Relaxed surfaces of V2W4O17 (P1)

Miller indices refer to the conventional cell with roughly a = 5.2 Å, b = 5.4 Å, c = 12.0 Å, alpha = 86.9°, beta = 78.4°, gamma = 87.0°. A slab's termination, or an adsorbate's site, needn't be the most stable one. Unless it was free, the lattice is the bulk crystal's, which may come from another functional.

A (110) slab (51 O, 6 V and 12 W atoms), relaxed in r2SCAN with the first 25 atoms held:
69
Lattice="7.2828 0 0 -1.2381 11.957 0 0 0 27.2427" pbc="T T F"
O 1.059 10.518 11.788
O 4.128 10.783 11.774
O 0.45 7.229 12.2
O 5.636 3.125 12.34
O 4.594 6.739 12.273
V 4.103 2.054 12.644
O 2.716 0.818 13.308
O -0.94 11.356 13.308
O 3.109 3.38 13.37
O 5.222 0.821 13.451
O 4.858 9.12 13.672
O 2.606 7.686 13.832
W 4.593 11.083 13.815
W 0.958 11.157 13.834
W 0.65 7.4 13.936
W 4.4 7.369 13.914
O 2.693 10.572 14.008
O 1.301 5.478 14.099
O 0.44 9.174 14.063
O 6.23 6.906 14.463
V 2.592 4.511 14.603
O 3.874 5.606 14.766
O 0.271 2.468 14.903
O 0.641 11.468 15.541
O 4.855 11.203 15.554
O 0.125 1.341 7.374
O 3.883 6.399 8.41
O 0.825 6.006 8.556
V -0.053 0.932 8.874
O 4.764 11.636 8.96
O 0.137 11.899 9.39
O 2.509 10.576 9.487
O 6.711 2.34 9.838
O 0.973 8.466 9.787
O 6.054 6.93 10.04
W 4.168 6.463 10.073
W 0.594 6.591 10.128
O 6.139 9.85 10.142
W 0.8 10.287 10.104
O 3.909 8.442 10.156
W 4.335 10.199 10.157
O 4.802 4.643 10.251
O 2.433 6.229 10.698
V 6.114 3.679 10.841
O 0.061 4.834 10.95
O 3.806 1.8 11.107
O 1.133 7.497 16.027
O 4.27 7.978 15.955
O 2.199 3.821 16.052
V 0.472 2.663 16.466
O 6.468 1.554 17.133
O -0.258 4.229 17.103
O 4.089 0.036 17.208
O 1.722 1.582 17.231
W 0.969 8.071 17.673
W 4.507 8.088 17.67
O -0.829 8.457 17.704
O 1.367 9.839 17.777
O -0.802 11.345 17.845
W 1.035 11.852 17.802
W 4.658 11.869 17.83
O 4.334 9.856 18.032
O 5.143 6.377 18.203
O 2.806 7.691 18.276
V 6.571 5.289 18.437
O 0.534 6.544 18.715
O 2.524 0.159 19.448
O 5.656 0.307 19.449
O 6.391 4.461 19.754

A (010) slab (34 O, 4 V and 8 W atoms), relaxed in r2SCAN with the first 16 atoms held:
46
Lattice="5.1785 0 0 -2.415 11.7759 0 0 0 25.1461" pbc="T T F"
O 1.925 10.382 10.598
O -0.056 1.063 10.861
W -0.714 6.463 11.064
O 0.026 8.35 11.111
W -0.425 2.772 11.424
O 4.211 4.681 11.375
O 3.242 2.369 12.398
O 0.955 6.236 12.366
O 3.57 6.942 12.748
O 0.679 2.904 12.792
W 2.105 6.32 13.691
O 2.411 11.35 13.681
O 2.573 4.592 13.756
W 2.32 2.581 14.137
O 1.531 8.222 14.133
O 1.801 0.886 14.292
O 2 6.711 6.935
O 1.954 2.869 7.234
O 2.266 11.69 8.294
W 1.862 6.544 8.611
O 2.421 4.879 8.809
O 1.276 8.459 8.763
W 2.17 2.793 8.925
O 1.716 1.04 9.229
O -0.772 10.273 9.407
O 0.218 6.148 9.481
O 3.848 2.778 9.552
V -2.018 11.587 9.575
V 0.654 9.471 9.975
O 3.066 7.05 10.076
O 0.979 3.389 10.243
O -0.493 10.147 14.821
O 3.866 2.415 14.992
V -1.916 11.252 14.998
O 0.879 5.941 15.128
V 0.9 9.215 15.328
O 3.224 6.776 15.457
O 1.531 3.147 15.796
O 2.216 10.13 16
O 0.194 0.828 16.203
O -0.791 4.383 16.391
W -0.532 6.263 16.377
O 0.339 8.101 16.434
W -0.068 2.648 16.547
O -0.714 6.448 18.064
O -0.029 2.568 18.237

A (-111) slab (68 O, 8 V and 16 W atoms), relaxed in r2SCAN with the first 46 atoms held:
92
Lattice="7.6624 0 0 -1.8901 12.7676 0 0 0 29.6725" pbc="T T F"
O 6.396 4.415 11.958
O 5.799 6.939 12.245
O 4.234 10.42 12.388
O 2.412 12.505 12.375
W -1.307 10.734 12.458
W 2.492 10.672 12.49
O 2.448 6.142 12.62
O 0.413 10.885 12.815
V 3.685 1.414 12.856
O 2.011 8.806 12.968
O 2.14 1.527 13.116
O 4.596 2.897 13.35
V 5.989 3.942 13.532
O 6.205 9.098 13.705
O 0.2 6.952 13.957
W 1.918 7.356 14.073
O 5.797 11.731 14.075
W 5.772 7.422 14.164
O 4.026 7.604 14.229
O 5.614 5.398 14.304
O -0.339 3.252 14.363
O 2.514 10.917 14.452
O 4.061 0.729 14.668
O 2.419 5.829 15.311
O 1.822 8.353 15.597
O 0.325 1.151 15.728
O 0.256 11.834 15.741
W -1.486 12.086 15.843
W 2.378 12.148 15.811
O 6.133 7.556 15.973
V -0.293 2.828 16.209
O 4.098 12.299 16.167
O 5.696 10.22 16.32
O 5.825 2.941 16.469
O 0.618 4.31 16.703
V 2.012 5.356 16.884
O 2.227 10.512 17.057
O 3.885 8.366 17.31
O 3.709 0.377 17.428
W 5.603 8.77 17.426
W 1.794 8.836 17.517
O 0.049 9.018 17.582
O 3.346 4.666 17.715
O 1.637 6.812 17.656
O -1.464 12.331 17.804
O 0.083 2.143 18.021
O 6.117 8.99 7.294
O 2.434 9.648 7.643
O 3.495 2.708 8.55
W -1.33 9.165 8.961
O -1.345 11.116 8.987
O 0.459 8.961 9.19
W 2.505 9.119 9.243
O 6.457 0.394 9.344
O 6.445 4.689 9.398
O 1.436 1.23 9.491
O 5.992 7.36 9.507
O 4.288 9.276 9.473
O 2.471 7.237 9.6
V -1.641 12.685 9.692
V 2.669 2.453 9.851
O 1.979 4.078 10.415
O 4.132 5.559 10.597
W 5.948 5.846 10.558
O 2.132 10.347 10.674
W 2.17 5.844 10.826
O 0.435 6.176 10.856
O 3.765 1.887 11.077
O -1.25 9.607 11.127
O -1.607 12.245 11.438
O 6.024 7.526 18.809
O 5.28 10.082 18.829
W 0.242 0.742 19.089
O 5.92 0.65 19.246
O 4.141 2.722 19.297
W 4.079 0.827 19.444
O 2.102 8.856 19.407
V 3.556 4.35 19.462
O 1.917 1.076 19.593
O 1.573 11.706 19.701
O 2.126 4.315 20.115
O 4.538 5.612 20.269
V 5.706 6.957 20.444
O -0.301 9.905 20.579
W 1.487 10.172 20.649
W 5.354 10.33 20.579
O -1.788 12.079 20.616
O 3.642 10.566 20.843
O -0.626 6.4 21.065
O 4.119 0.877 21.151
O 5.273 8.512 21.229
O 1.682 10.112 22.341

A (1-11) slab (51 O, 6 V and 12 W atoms), relaxed in r2SCAN with the first 23 atoms held:
69
Lattice="7.6624 0 0 -1.5974 11.9898 0 0 0 24.9663" pbc="T T F"
O 6.491 6.986 10.94
O 2.112 7.871 11.083
O 5.614 1.79 11.301
V 5.772 10.584 11.443
O 4.228 10.533 11.722
O 0.2 3.273 11.883
O 2.011 5.363 12.1
W 1.918 3.543 12.205
W 5.772 3.547 12.318
O 2.419 1.585 12.377
O 4.026 3.661 12.473
O 4.234 7.026 12.522
O 6.148 9.004 12.563
W 2.492 7.178 12.747
O -0.979 11.537 12.682
W 6.355 7.247 12.756
O 6.205 5.193 12.874
O 0.413 7.173 13.135
V 2.012 0.313 13.417
O 2.412 8.761 13.677
O 1.749 11.266 13.72
O 6.133 2.646 13.892
O 1.822 3.517 14.026
O 2.08 3.476 7.21
O 5.956 8.747 7.541
O 2.719 9.207 7.713
O 0.921 11.383 7.859
O 4.316 4.153 8.251
O 5.997 6.18 8.42
V 2.252 10.81 8.472
W 2.109 4.392 8.636
O 2.514 6.257 8.603
O 6.506 2.507 8.807
W 5.965 4.393 8.815
O 0.315 4.62 8.789
O 0.516 7.878 8.846
O 4.972 0.171 8.955
W 6.381 8.014 9.014
W 2.509 8.085 9.208
O 4.247 7.985 9.509
V 6.14 1.119 9.818
O 1.916 9.919 9.884
O 6.301 9.541 10.097
O 7.438 0.139 10.201
O 2.405 3.454 10.179
O 5.671 4.442 10.524
O 2.614 6.121 14.408
O 5.82 7.128 14.737
O 1.673 1.066 14.875
V 1.72 9.868 15.041
O 6.025 0.612 15.272
O 0.171 9.809 15.266
O 3.919 2.624 15.457
W 5.658 2.514 15.811
W 1.811 2.69 16.056
O 0.29 6.069 16.119
W 2.316 6.337 16.128
O 2.04 8.104 16.109
O 0.003 2.661 16.16
O 5.769 4.343 16.313
W 6.148 6.226 16.295
O 2.483 10.822 16.31
O 2.122 4.427 16.614
O 3.995 6.279 16.675
V 3.897 11.859 16.733
O 5.377 1.581 17.404
O 2.269 1.819 17.439
O 5.053 11.022 17.39
O 6.16 7.166 17.705

A (102) slab (51 O, 6 V and 12 W atoms), relaxed in r2SCAN with the first 27 atoms held:
69
Lattice="5.3907 0 0 0.1211 14.2032 0 0 0 27.8271" pbc="T T F"
O 3.748 1.663 11.654
O 1.138 11.366 11.695
O 1.045 1.177 11.855
O 3.812 11.043 11.89
O 0.886 5.711 12.64
W 2.836 0.491 12.744
W 5.189 10.319 12.706
O 1.592 9.39 13.449
O 4.372 13.955 13.493
O 4.295 8.992 13.634
O 1.689 13.455 13.618
O 2.368 1.706 14.041
O 5.354 11.488 14.053
V 1.527 5.687 14.27
O 2.682 6.924 14.31
O 5.233 3.081 14.437
O 2.176 4.182 14.782
W 2.682 8.903 14.754
W 0.42 13.293 14.94
V 1.173 2.611 15.126
O 0.503 0.784 15.446
O 0.389 6.163 15.424
O 3.058 10.518 15.518
O 4.132 12.968 15.937
O 1.401 8.469 15.978
O 1.429 12.483 16.139
O 4.075 8.145 16.173
O 2.486 3.422 7.01
O 5.048 13.338 7.058
O 0.506 8.405 8.582
W 2.529 3.303 8.703
W 5.267 13.049 8.716
O 1.55 12.406 9.07
O 1.368 2.017 9.283
O 4.191 2.875 9.254
O 4.084 11.841 9.323
O 1.904 4.803 9.447
O 4.88 0.335 9.647
O 2.366 9.944 9.915
V 1.205 8.569 9.985
O 4.863 6.049 10.359
O 1.91 7.073 10.585
W 2.525 11.678 10.59
W 5.378 2.034 10.715
V 0.894 5.63 10.876
O 0.402 3.666 11.181
O 5.456 9.151 11.162
O 2.829 13.396 11.247
O 1.274 2.755 16.88
W 3.198 11.825 16.996
W 5.451 7.332 17.116
O 1.516 6.443 17.715
O 4.631 11.189 17.865
O 5.5 14.137 17.854
O 4.248 6.328 18.078
O 2.204 10.59 18.205
O 2.707 13.178 18.161
O 0.189 8.785 18.332
V 0.891 2.79 18.642
O 4.716 2.887 18.749
V 1.211 13.862 18.941
W 0.626 10.448 19.092
O 1.608 4.242 19.231
W 2.861 5.748 19.317
O 1.416 1.271 19.569
O 0.729 12.33 19.688
O 2.31 7.079 20.219
O 3.912 4.978 20.42
O 0.697 9.903 20.687

A (01-4) slab (85 O, 10 V and 20 W atoms), relaxed in r2SCAN with the first 40 atoms held:
115
Lattice="5.1785 0 0 1.668 25.0009 0 0 0 27.3717" pbc="T T F"
W 1.772 2.274 11.547
O 3.663 5.72 11.947
V 1.942 20.251 11.868
O 3.269 1.449 11.986
W 1.284 9.312 12.003
O 2.748 10.44 12.059
O 5.107 7.926 12.402
O 4.383 12.566 12.437
O 0.653 1.388 12.707
O 3.196 21.527 12.7
V 4.983 14.107 12.802
W 6.147 24.955 12.862
O 4.636 23.912 13.011
O 2.026 3.626 13.083
O 2.509 7.948 13.131
W 3.916 6.895 13.322
O 3.589 15.03 13.321
O 1.612 19.819 13.637
O 2.073 23.845 13.673
O 0.407 5.659 13.79
O 1.316 16.634 13.794
O 0.709 9.9 13.865
O 1.104 14.043 13.923
W 3.714 22.524 14.08
V 2.216 15.5 14.402
O 3.937 0.97 14.48
W 1.557 4.562 14.537
O 5.21 21.7 14.519
O 3.022 5.69 14.592
O 5.381 3.175 14.935
O 4.657 7.816 14.97
O 3.469 16.777 15.234
O 2.595 21.638 15.24
V 5.257 9.356 15.336
W 6.421 20.205 15.396
O 4.91 19.162 15.545
O 3.967 23.876 15.616
O 2.783 3.198 15.664
W 4.19 2.144 15.855
O 3.863 10.28 15.855
O 5.13 23.708 6.462
O 4.3 10.082 6.664
O 1.064 5.904 7.447
O 2.408 8.29 7.772
O 3.252 17.043 7.79
V 5.048 24.129 7.975
W 3.839 9.298 8.096
O 1.777 13.241 8.059
O 4.393 0.6 8.39
O 4.559 3.911 8.629
O 5.16 8.265 8.652
O 5.259 15.264 8.703
O 3.368 24.126 8.651
W 1.472 6.776 8.83
O 5.301 19.786 8.874
O 6.127 23.233 8.931
W 3.838 16.332 9.205
O 3.019 6.06 9.353
O 3.389 10.588 9.39
V 1.994 24.793 9.447
W 1.144 13.868 9.498
O 4.921 12.699 9.819
O 2.518 15.26 9.865
O 1.212 1.209 10.114
O 5.569 5.997 10.08
W 4.248 4.547 10.168
O 4.342 17.643 10.297
V 4.961 19.52 10.374
O 2.633 3.572 10.493
O 1.803 8.453 10.57
O 2.322 12.735 10.646
O 3.356 20.099 10.699
W 3.719 11.609 10.94
O 6.587 24.466 11.117
O 5.301 3.494 11.186
O 5.308 10.478 11.212
O 5.864 21.113 11.227
O 5.523 14.706 11.344
O 1.283 18.767 11.28
O 1.885 15.112 16.066
O 2.322 19.049 16.193
O 0.951 5.379 16.293
O 1.463 9.119 16.31
O 0.691 1.082 16.395
W 3.992 17.782 16.588
O 5.803 21.121 17.023
O 5.43 16.89 17.091
O 3.372 1.037 17.167
W 3.502 24.959 17.198
V 2.673 10.095 17.338
O 2.174 23.359 17.356
O 4.852 3.547 17.6
V 5.293 5.144 17.703
O 3.828 6.153 17.725
O 1.604 11.201 17.702
O 5.405 13.992 17.677
O 2.844 16.799 17.793
W 1.543 15.484 18
O 4.014 11.384 18.228
O 4.052 19.112 18.17
W 6.226 22.353 18.246
O 4.864 23.431 18.27
O 2.746 8.724 18.48
W 4.238 13.075 18.729
O 2.708 14.129 18.671
O 1.358 0.168 18.839
O 1.251 5.892 18.88
V 2.724 6.94 18.855
O 2.587 21.545 19.222
O 5.948 15.983 19.436
W 3.85 20.281 19.539
O 5.367 21.226 19.757
O 3.366 6.81 20.275
O 4.835 13.044 20.311
O 3.502 19.454 20.978

A (1-10) slab (102 O, 12 V and 24 W atoms), relaxed in r2SCAN with the first 52 atoms held:
138
Lattice="12.0209 0 0 -2.6612 15.092 0 0 0 25.6718" pbc="T T F"
O 0.09 6.872 10.986
O -1.24 14.418 10.986
O 4.426 6.414 11.07
O 3.095 13.96 11.07
O 4.317 2.017 11.205
O 2.986 9.563 11.205
V 1.269 5.665 11.456
V -0.062 13.211 11.456
O 9.604 6.973 11.636
O 8.273 14.519 11.636
O 0.617 4.194 12.057
O -0.714 11.74 12.057
O 8.732 0.983 12.194
O 7.402 8.529 12.194
O 6.66 2.874 12.292
W 8.047 6.488 12.35
O 5.33 10.42 12.292
W 6.717 14.034 12.35
W 8.639 2.735 12.363
W 7.309 10.281 12.363
O 2.363 6.238 12.608
O 1.033 13.784 12.608
O 4.319 4.3 12.717
O 8.389 4.801 12.734
O 2.988 11.846 12.717
O 7.059 12.347 12.734
O 10.388 3.124 12.771
O 9.058 10.67 12.771
W 4.966 2.67 12.942
W 3.635 10.216 12.942
W 4.342 6.427 13.048
W 3.011 13.973 13.048
O 6.128 6.302 13.082
O 4.798 13.848 13.082
O 5.523 0.627 13.162
O 4.192 8.173 13.162
O 3.266 1.862 13.696
V -0.29 3.988 13.708
O 1.935 9.407 13.696
V -1.621 11.534 13.708
O -0.524 5.515 13.989
O -1.855 13.061 13.989
O 8.441 7.124 14.183
O 7.11 14.67 14.183
O 8.327 2.658 14.313
O 6.996 10.204 14.313
O 1.13 3.313 14.601
O -0.2 10.859 14.601
O 5.466 2.856 14.686
O 4.135 10.402 14.686
O 4.027 6.005 14.821
O 2.696 13.551 14.821
O 0.329 2.399 7.383
O 9.059 2.961 7.377
O -1.002 9.945 7.383
O 7.728 10.507 7.377
O 3.273 5.5 7.75
O 1.942 13.046 7.75
O 7.544 4.7 8.407
O 6.214 12.246 8.407
O 0.95 0.019 8.496
O -0.381 7.565 8.496
V 1.081 1.738 8.587
O 5.611 6.539 8.563
V -0.25 9.284 8.587
O 4.28 14.085 8.563
O 2.809 2.313 8.725
O 6.236 2.314 8.66
W 8.116 2.585 8.738
O 1.478 9.859 8.725
O 4.905 9.86 8.66
W 6.786 10.131 8.738
O 8.589 0.836 8.861
O 7.258 8.382 8.861
O 4.568 0.39 9.042
W 7.417 6.362 8.963
O 3.237 7.936 9.042
W 6.086 13.908 8.963
O 9.258 6.747 9.147
O 7.927 14.293 9.147
W 3.823 6.223 9.213
W 2.492 13.769 9.213
W 4.491 2.375 9.453
O 4.576 4.122 9.549
W 3.16 9.921 9.453
O 3.245 11.668 9.549
O 0.012 1.607 10.089
O 2.204 5.398 10.076
V 10.687 7.422 10.106
O -1.318 9.153 10.089
O 0.874 12.944 10.076
V 9.356 14.968 10.106
O 8.717 3.163 10.367
O 7.387 10.709 10.367
O 7.151 6.072 10.683
O 5.821 13.618 10.683
V 2.261 2.066 15.068
V 0.931 9.612 15.068
O 10.675 3.427 15.179
O 9.345 10.973 15.179
O 1.689 0.558 15.576
O 0.358 8.104 15.576
O 8.3 4.964 15.725
O 6.97 12.51 15.725
W 7.993 6.734 16.029
W 6.662 14.28 16.029
O 9.171 1.255 16.216
O 3.356 2.613 16.206
W 9.167 3.081 16.155
O 7.841 8.801 16.216
O 2.025 10.159 16.206
W 7.837 10.627 16.155
W 5.398 2.695 16.533
O 6.18 6.649 16.493
W 4.067 10.241 16.533
O 4.849 14.195 16.493
O 7.114 2.97 16.751
O 5.783 10.516 16.751
O 5.352 0.974 16.912
O 4.021 8.52 16.912
O -0.172 5.637 16.963
O 2.584 6.232 16.97
V 0.824 6.889 16.986
O -1.503 13.183 16.963
O 1.254 13.778 16.97
V -0.507 14.435 16.986
W 4.395 6.209 17.128
W 3.064 13.755 17.128
O 4.815 4.361 17.261
O 9.103 6.887 17.297
O 3.484 11.907 17.261
O 7.772 14.433 17.297
O 9.653 3.51 17.734
O 8.323 11.056 17.734
O 1.926 0.122 18.362
O 0.595 7.668 18.362
O 4.585 6.573 18.758
O 3.254 14.119 18.758

A (01-4) slab (85 O, 10 V and 20 W atoms), relaxed in r2SCAN with the first 39 atoms held:
115
Lattice="5.1785 0 0 1.668 25.0009 0 0 0 27.1428" pbc="T T F"
V 4.905 4.751 11.605
O 2.721 10.95 11.722
O 3.115 15.221 11.683
W 5.914 18.813 11.739
O 2.2 19.941 11.795
O 4.559 17.427 12.138
O 3.836 22.067 12.173
O 0.98 6.027 12.437
O 5.284 10.889 12.443
V 4.435 23.607 12.538
W 3.931 9.455 12.599
O 2.42 8.412 12.748
O 1.478 13.127 12.819
O 1.961 17.449 12.867
W 3.369 16.396 13.058
O 3.041 24.531 13.058
O 4.575 4.319 13.374
O 5.036 8.346 13.409
O 4.279 1.134 13.53
O 5.038 15.16 13.526
O 5.34 19.401 13.601
O 5.735 23.544 13.659
W 1.499 7.024 13.816
V 0 0 14.138
O 3.389 10.471 14.216
O 2.995 6.2 14.255
W 1.01 14.063 14.273
O 2.474 15.191 14.328
O 4.833 12.676 14.671
O 4.109 17.317 14.706
O 1.254 1.277 14.97
O 5.558 6.138 14.976
W 4.205 4.705 15.132
V 4.709 18.857 15.072
O 2.694 3.662 15.281
O 1.752 8.376 15.353
O 2.235 12.699 15.4
W 3.642 11.645 15.591
O 3.315 19.781 15.591
O 3.767 19.587 6.412
O 0.933 0.73 6.758
O 2.249 7.338 6.942
O 5.68 15.469 7.219
O 1.857 17.808 7.518
W 3.287 18.827 7.849
O 6.405 22.741 7.815
W 1.516 0.735 8.345
O 4.346 8.258 8.318
O 3.983 13.49 8.331
V 2.884 7.19 8.36
O 4.593 17.778 8.429
O 4.637 24.696 8.382
O 2.981 5.365 8.633
W 6.11 16.338 8.599
O 2.015 2.493 8.709
O 2.47 15.579 9.113
O 2.808 20.115 9.105
W 5.81 23.328 9.292
O 1.943 24.934 9.377
O 1.736 7.918 9.494
V 5.462 8.95 9.529
V 2.579 3.959 9.605
O 4.377 22.179 9.553
O 0.728 10.542 9.695
O 5.038 15.494 9.848
W 3.71 14.101 9.885
O 2.103 13.069 10.21
O 1.25 17.935 10.299
O 1.796 22.292 10.387
O 3.878 3.441 10.539
O 1.235 4.308 10.526
W 3.217 21.109 10.687
O 4.779 12.938 10.84
O 4.519 8.724 10.897
O 4.748 19.956 10.92
O 3.94 5.909 11.132
O 5.024 24.191 11.066
W 1.241 11.935 11.405
O 5.317 3.479 15.846
O 6.51 24.576 15.763
O 5.611 14.859 15.98
O 6.033 18.629 16.056
O 5.301 10.666 16.195
W 1.771 2.333 16.285
O 3.739 5.585 16.639
O 3.2 1.358 16.809
O 2.798 10.525 16.801
O 4.94 8.121 17.061
W 1.184 9.432 17.063
V 2.203 19.73 17.086
O 6.24 20.816 17.208
O 4.271 13.135 17.348
V 4.73 14.718 17.406
O 3.286 15.746 17.401
O 4.753 23.55 17.423
O 0.611 1.279 17.519
W 4.43 0.082 17.718
O 2.337 7.87 17.726
O 1.893 3.501 17.865
O 3.441 20.857 18.002
O 2.155 18.299 18.19
W 3.931 7.178 18.281
O 2.056 23.594 18.329
W 3.595 22.625 18.445
V 2.167 16.531 18.539
O 5.46 5.885 18.572
O 5.873 15.465 18.556
O 0.976 9.919 18.683
W 1.543 4.758 19.137
O 3.767 0.494 19.23
O 3.021 5.731 19.404
O 4.244 8.118 19.652
O 2.806 16.391 19.958
O 4.144 22.667 20.042
O 1.07 4.011 20.587

A (01-2) slab (51 O, 6 V and 12 W atoms), relaxed in r2SCAN with the first 27 atoms held:
69
Lattice="5.1785 0 0 2.2157 16.307 0 0 0 26.2462" pbc="T T F"
O 1.254 1.472 11.05
O 5.107 8.486 11.108
O 5.31 3.978 11.254
O 3.663 6.249 11.361
O 2.509 8.734 11.794
O 5.887 10.818 11.886
W 1.772 2.848 12.052
W 3.916 7.792 12.303
O 4.849 0.14 12.472
O 3.269 2.201 12.725
O 2.026 4.611 13.092
O 5.585 6.763 13.132
O 0.653 2.367 13.43
V 5.257 10.757 13.453
O 4.657 9.18 13.584
O 6.768 13.468 13.61
O 3.863 11.797 13.659
O 3.022 7.042 13.885
W 4.479 1.053 14.023
W 1.557 5.952 14.183
O 2.968 0.107 14.489
O 6.556 11.045 14.538
V 2.49 12.579 14.54
O 3.743 14.051 14.934
O 5.381 4.758 14.992
O 0.405 0.249 15.138
O 3.937 2.52 15.245
O 1.169 6.677 6.822
O 3.655 10.905 7.112
O 5.564 15.372 7.804
O 1.992 12.785 8.098
W 1.64 6.684 8.449
W 3.342 11.83 8.51
O 3.123 5.733 8.648
O 4.668 3.523 8.676
O 4.607 13.101 8.983
O 1.84 8.425 9.082
V 5.034 14.816 9.166
O 5.223 10.483 9.299
O 5.553 5.981 9.472
O 3.522 15.644 9.599
O 4.29 1.071 9.656
W 4.227 4.532 9.957
O 2.653 10.816 10.008
W 6.374 9.714 10.302
V 5.151 0.071 10.496
O 6.249 14.95 10.464
O 2.661 3.757 10.606
O 2.761 4.974 15.693
O 1.029 7.075 15.776
W 4.168 15.575 15.784
W 4.216 4.126 16.197
O 2.243 12.474 16.419
O 5.631 14.698 16.65
O 2.326 0.713 17.017
O 0.53 2.959 17.106
V 5.512 7.076 17.325
O 4.88 5.451 17.448
O 4.234 8.184 17.41
O 3.151 14.975 17.448
W 6.96 13.812 17.518
O 3.279 3.384 17.879
W 1.899 2.245 17.956
O 2.318 10.176 18.142
O 1.531 7.417 18.473
V 2.876 8.733 18.59
O 6.591 13.329 19.098
O 1.485 1.894 19.567
O 3.45 8.831 20.072

A (112) slab (68 O, 8 V and 16 W atoms), relaxed in r2SCAN with the first 34 atoms held:
92
Lattice="7.2828 0 0 -1.5461 12.9937 0 0 0 28.2542" pbc="T T F"
O -1.097 12.591 11.656
W 4.445 3.476 11.799
V 1.046 8.984 12.039
O -0.245 10.064 12.189
O 4.965 5.1 12.309
O 0.189 5.019 12.427
V 6.353 6.492 12.484
O 2.328 9.781 12.806
O 0.603 7.541 12.857
W 2.854 11.712 13.135
O 1.059 2.516 13.228
W -0.896 11.723 13.17
O 4.684 11.016 13.314
O 1.06 12.018 13.251
O 4.128 2.74 13.37
O 5.359 7.151 13.845
O 4.858 0.285 13.952
O 0.44 0.102 14.302
O 2.52 5.519 14.565
O -0.439 10.524 14.898
O 6.343 2.318 14.951
O 2.693 1.273 15.067
O 2.699 10.965 15.122
W 4.593 1.801 15.206
W 0.958 1.85 15.265
V 4.842 7.358 15.505
O 3.551 8.438 15.655
O 1.478 3.474 15.774
O 3.984 3.393 15.893
V 2.865 4.866 15.95
O 4.398 5.915 16.323
O 6.123 8.155 16.272
O 4.855 0.891 16.693
O 1.197 9.391 16.779
O 3.865 5.244 6.988
O 1.542 4.026 7.415
O 6.517 5.776 7.674
O 2.249 9.115 7.815
O 0.615 0.988 7.9
O 4.055 1.63 7.857
W 4.759 5.733 8.339
W 0.852 5.214 8.404
O 3.083 11.841 8.634
O 1.966 6.595 8.73
O 4.31 7.439 8.766
V 2.703 8.345 9.09
W 4.138 0.76 9.296
O 5.757 11.544 9.313
W 0.638 0.444 9.496
O 4.544 4.572 9.648
O 0.915 12.906 9.567
O 5.974 0.641 9.769
V 4.125 11.301 9.822
O 0.428 4.463 9.922
O 3.861 9.649 9.901
O 1.482 8.646 10.372
O 0.994 1.975 10.464
O 3.873 1.99 10.592
O 6.038 7.118 11.066
O 3.197 11.955 11.347
O 6.165 2.937 11.532
O 2.545 3.987 11.506
W 0.819 3.423 11.753
W -0.529 10.037 16.613
W 3.013 10.151 16.662
O 4.845 10.398 16.722
O 0.621 1.156 16.83
O 1.881 5.573 17.283
O -0.227 11.607 17.426
O 2.672 11.46 17.838
O 3.394 8.838 18.184
O -0.225 4.116 18.32
O 2.771 0.6 18.465
O 4.867 12.668 18.582
O -0.765 9.232 18.669
W 0.967 0.014 18.82
W 4.574 0.203 18.846
V 1.011 5.349 18.807
O 5.131 1.971 19.141
O -0.574 6.393 19.344
V 6.594 2.913 19.532
O 1.788 7.036 19.612
O 0.549 1.652 19.652
O 1.864 4.473 19.793
W 2.928 8.375 19.826
W 6.308 8.018 19.965
O -0.275 12.017 20.152
O 2.861 12.634 20.426
O 2.19 9.711 20.558
O 4.553 7.946 20.652
O 6.405 3.64 20.913
O -0.026 8.386 21.318
